Relaxed structures: In0.625Al0.375As/In0.625Ga0.375As on InP(110)

Each layer is strained to the substrate's lattice, and an alloy is one quasirandom cell.

A superlattice of the two layers (Al12As64Ga12In40), relaxed in r2SCAN:
128
Lattice="8.3226 0 0 0 11.77 0 0 0 33.6548" pbc="T T T"
As 2.19 4.5 1.046
As 6.133 4.5 1.046
In 0 5.947 1.008
Al 4.161 5.936 1.017
As 2.081 10.149 0.952
As 6.242 10.149 0.952
In 0 11.72 1.021
In 4.161 11.721 1.022
As 0 1.464 3.155
In 2.118 2.995 3.195
In 6.205 2.995 3.195
As 4.161 7.175 3.152
In 2.119 8.787 3.191
In 6.204 8.787 3.191
As 4.161 1.348 3.265
As 0 7.29 3.259
As 2.081 4.616 5.269
As 6.242 4.616 5.269
Al 0 5.949 5.29
Al 4.161 5.943 5.287
In 0 11.721 5.29
Al 4.161 11.718 5.29
As 2.189 10.265 5.363
As 6.133 10.265 5.363
As 4.161 1.402 7.25
As 0 7.461 7.244
In 2.119 3.009 7.326
In 6.203 3.01 7.326
Al 2.113 8.777 7.328
Al 6.209 8.777 7.328
As 0 1.52 7.363
As 4.161 7.348 7.357
In 0 5.947 9.421
Al 4.161 5.936 9.43
As 2.081 10.149 9.365
As 6.242 10.149 9.365
In 0 11.72 9.434
In 4.161 11.721 9.435
As 2.19 4.5 9.459
As 6.133 4.5 9.459
As 0 1.464 11.568
In 2.118 2.995 11.608
In 6.205 2.995 11.608
As 4.161 7.175 11.565
In 2.119 8.787 11.604
In 6.204 8.787 11.604
As 4.161 1.348 11.678
As 0 7.29 11.672
As 2.081 4.616 13.682
As 6.242 4.616 13.682
Al 0 5.949 13.703
Al 4.161 5.943 13.7
In 0 11.721 13.703
Al 4.161 11.718 13.703
As 2.189 10.265 13.776
As 6.133 10.265 13.776
As 4.161 1.402 15.663
In 2.119 3.009 15.739
In 6.203 3.01 15.739
As 0 7.461 15.657
Al 2.113 8.777 15.741
Al 6.209 8.777 15.741
As 0 1.52 15.776
As 4.161 7.348 15.77
In 0 5.945 17.839
Ga 4.161 5.928 17.844
As 2.08 10.15 17.776
As 6.243 10.15 17.776
In 0 11.72 17.841
In 4.161 11.717 17.847
As 2.187 4.494 17.873
As 6.135 4.494 17.873
As 0 1.463 19.979
In 2.12 2.992 20.025
In 6.203 2.992 20.025
As 4.161 7.188 19.974
In 2.119 8.788 20.015
In 6.203 8.788 20.015
As 4.161 1.342 20.096
As 0 7.298 20.083
As 2.079 4.611 22.098
As 6.244 4.611 22.098
Ga 4.161 5.946 22.111
Ga 0 5.961 22.117
In 0 11.726 22.12
Ga 4.161 11.712 22.128
As 2.184 10.265 22.183
As 6.138 10.265 22.183
As 4.161 1.403 24.082
As 0 7.458 24.079
As 0 1.525 24.191
In 2.121 3.01 24.152
In 6.202 3.01 24.152
As 4.161 7.347 24.185
Ga 2.117 8.779 24.151
Ga 6.206 8.779 24.151
As 2.08 10.15 26.191
As 6.243 10.15 26.191
As 2.187 4.494 26.288
As 6.135 4.494 26.288
In 0 5.945 26.253
Ga 4.161 5.928 26.259
In 0 11.72 26.255
In 4.161 11.717 26.261
As 0 1.463 28.394
In 2.12 2.992 28.44
In 6.203 2.992 28.44
As 4.161 7.188 28.389
In 2.119 8.788 28.429
In 6.203 8.788 28.429
As 4.161 1.342 28.511
As 0 7.298 28.497
As 2.079 4.611 30.512
As 6.244 4.611 30.512
Ga 4.161 5.946 30.525
Ga 0 5.961 30.531
In 0 11.726 30.535
Ga 4.161 11.712 30.542
As 2.184 10.265 30.598
As 6.138 10.265 30.598
As 4.161 1.403 32.497
As 0 7.458 32.494
As 0 1.525 32.605
In 2.121 3.01 32.567
In 6.202 3.01 32.567
As 4.161 7.347 32.599
Ga 2.117 8.779 32.565
Ga 6.206 8.779 32.565
